Relaxed crystal structures

BiI3 (P63/mcm), relaxed in r2SCAN+rVV10:
{"group": "P6_3/mcm", "cell": {"a": 7.334, "c": 7.583}, "sites": [["Bi", "2b", 0, 0, 0], ["I", "6g", 0.3339, 0, 0.25]]}

Bi2AlI5 (P21/m), relaxed in r2SCAN+rVV10:
{"group": "P2_1/m", "cell": {"a": 10.944, "b": 4.232, "c": 14.62, "beta": 100.16}, "sites": [["Bi", "2e", 0.0846, 0.25, 0.9737], ["Bi", "2e", 0.2484, 0.25, 0.1658], ["I", "2e", 0.4079, 0.75, 0.0879], ["I", "2e", 0.1143, 0.75, 0.271], ["I", "2e", 0.763, 0.25, 0.2077], ["I", "2e", 0.4879, 0.25, 0.3789], ["I", "2e", 0.8199, 0.75, 0.4632], ["Al", "2e", 0.7096, 0.25, 0.3646]]}

CaBi2I4 (P21/m), relaxed in r2SCAN+rVV10:
{"group": "P2_1/m", "cell": {"a": 10.976, "b": 4.397, "c": 12.082, "beta": 97.82}, "sites": [["Bi", "2e", 0.0945, 0.25, 0.0283], ["Bi", "2e", 0.1609, 0.25, 0.7903], ["I", "2e", 0.3627, 0.75, 0.875], ["I", "2e", -0.0091, 0.75, 0.6759], ["I", "2e", 0.341, 0.25, 0.543], ["I", "2e", 0.6792, 0.25, 0.7778], ["Ca", "2e", 0.5152, 0.75, 0.6659]]}

CaBiI3 (P21/m), relaxed in r2SCAN+rVV10:
{"group": "P2_1/m", "cell": {"a": 10.301, "b": 4.457, "c": 17.836, "beta": 100.94}, "sites": [["Bi", "2e", 0.0885, 0.25, 0.9806], ["Bi", "2e", 0.2609, 0.25, 0.1397], ["I", "2e", 0.4136, 0.75, 0.0753], ["I", "2e", 0.1262, 0.75, 0.2297], ["I", "2e", 0.755, 0.25, 0.1564], ["I", "2e", 0.9102, 0.25, 0.3983], ["I", "2e", 0.5479, 0.75, 0.308], ["I", "2e", 0.6784, 0.75, 0.5552], ["Ca", "2e", 0.8352, 0.75, 0.2722], ["Ca", "2e", 0.6219, 0.25, 0.4307]]}

CaBi2IBr3 (P21/m), relaxed in r2SCAN+rVV10:
{"group": "P2_1/m", "cell": {"a": 10.69, "b": 4.248, "c": 11.367, "beta": 98.56}, "sites": [["Bi", "2e", 0.1004, 0.25, 0.0262], ["Bi", "2e", 0.1528, 0.25, 0.7692], ["Br", "2e", 0.3454, 0.75, 0.8523], ["I", "2e", 0.9654, 0.75, 0.6584], ["Br", "2e", 0.3607, 0.25, 0.543], ["Br", "2e", 0.6618, 0.25, 0.7825], ["Ca", "2e", 0.5171, 0.75, 0.6697]]}

LaBi2I5 (P21/m), relaxed in r2SCAN+rVV10:
{"group": "P2_1/m", "cell": {"a": 10.502, "b": 4.373, "c": 14.158, "beta": 91.25}, "sites": [["Bi", "2e", 0.9038, 0.25, 0.9793], ["Bi", "2e", 0.8074, 0.25, 0.181], ["I", "2e", 0.6165, 0.75, 0.1131], ["I", "2e", 0.9859, 0.75, 0.27], ["I", "2e", 0.3037, 0.25, 0.1977], ["I", "2e", 0.5682, 0.25, 0.3954], ["I", "2e", 0.169, 0.25, 0.4678], ["La", "2e", 0.3367, 0.75, 0.3642]]}

CaBiI3 (C2/m), relaxed in r2SCAN+rVV10:
{"group": "C2/m", "cell": {"a": 14.477, "b": 4.388, "c": 26.117, "beta": 92.9}, "sites": [["Bi", "4i", 0.1975, 0, 0.0259], ["Bi", "4i", 0.3291, 0, 0.1225], ["I", "4i", 0.7012, 0, 0.1692], ["I", "4i", 0.9679, 0, 0.0933], ["I", "4i", 0.4476, 0, 0.2476], ["I", "4i", 0.1774, 0, 0.3155], ["I", "4i", 0.9072, 0, 0.3934], ["I", "4i", 0.6343, 0, 0.4624], ["Ca", "4i", 0.8169, 0, 0.2827], ["Ca", "4i", 0.27, 0, 0.4271]]}

LaBi2I4Br (P21/m), relaxed in r2SCAN+rVV10:
{"group": "P2_1/m", "cell": {"a": 10.91, "b": 4.344, "c": 13.271, "beta": 86.91}, "sites": [["Bi", "2e", 0.9043, 0.25, 0.9911], ["Bi", "2e", 0.8353, 0.25, 0.2178], ["I", "2e", 0.6427, 0.75, 0.1607], ["I", "2e", 1.0193, 0.75, 0.2795], ["I", "2e", 0.3328, 0.25, 0.1813], ["Br", "2e", 0.5624, 0.25, 0.4021], ["I", "2e", 0.2034, 0.25, 0.4715], ["La", "2e", 0.3788, 0.75, 0.357]]}

GdBi2I4Br (P21/m), relaxed in r2SCAN+rVV10:
{"group": "P2_1/m", "cell": {"a": 11.324, "b": 4.183, "c": 13.044, "beta": 88.14}, "sites": [["Bi", "2e", 0.9062, 0.25, 0.9874], ["Bi", "2e", 0.8325, 0.25, 0.2153], ["I", "2e", 0.6449, 0.75, 0.1501], ["I", "2e", 0.0144, 0.75, 0.2854], ["I", "2e", 0.3334, 0.25, 0.1939], ["Br", "2e", 0.5549, 0.25, 0.4002], ["I", "2e", 0.215, 0.25, 0.4767], ["Gd", "2e", 0.3781, 0.75, 0.3672]]}
